Relaxed crystal structures

Zr3Zn11 (Immm), relaxed in r2SCAN:
{"group": "Immm", "cell": {"a": 4.094, "b": 9.058, "c": 11.952}, "sites": [["Zr", "2a", 0, 0, 0], ["Zr", "4i", 0, 0, 0.2947], ["Zn", "2d", 0.5, 0, 0.5], ["Zn", "4h", 0, 0.1838, 0.5], ["Zn", "8l", 0, 0.2806, 0.141], ["Zn", "8l", 0, 0.367, 0.3453]]}

MgZr3Zn4 (I4/mmm), relaxed in r2SCAN:
{"group": "I4/mmm", "cell": {"a": 4.588, "c": 13.593}, "sites": [["Mg", "2a", 0, 0, 0], ["Zr", "2b", 0, 0, 0.5], ["Zr", "4e", 0, 0, 0.2455], ["Zn", "8g", 0, 0.5, 0.1203]]}

Zr4MoZn3 (P4/mmm), relaxed in r2SCAN:
{"group": "P4/mmm", "cell": {"a": 3.379, "c": 12.997}, "sites": [["Zr", "2g", 0, 0, 0.1204], ["Zr", "2g", 0, 0, 0.3744], ["Mo", "1c", 0.5, 0.5, 0], ["Zn", "1d", 0.5, 0.5, 0.5], ["Zn", "2h", 0.5, 0.5, 0.249]]}

ZrRuZn4 (F-43m), relaxed in r2SCAN:
{"group": "F-43m", "cell": {"a": 7.022}, "sites": [["Zr", "4a", 0, 0, 0], ["Ru", "4c", 0.25, 0.25, 0.25], ["Zn", "16e", 0.6244, 0.6244, 0.6244]]}

ZrRuZn4 (Cmcm), relaxed in r2SCAN:
{"group": "Cmcm", "cell": {"a": 3.772, "b": 15.919, "c": 6.233}, "sites": [["Zr", "4c", 0, 0.1207, 0.25], ["Ru", "4c", 0, 0.762, 0.25], ["Zn", "8f", 0, 0.3384, 0.0557], ["Zn", "4c", 0, 0.9314, 0.25], ["Zn", "4b", 0, 0.5, 0]]}

ZrIrZn (Cmcm), relaxed in r2SCAN:
{"group": "Cmcm", "cell": {"a": 4.211, "b": 9.318, "c": 5.216}, "sites": [["Zr", "4c", 0, 0.2853, 0.25], ["Ir", "4c", 0, 0.6007, 0.25], ["Zn", "4a", 0, 0, 0]]}
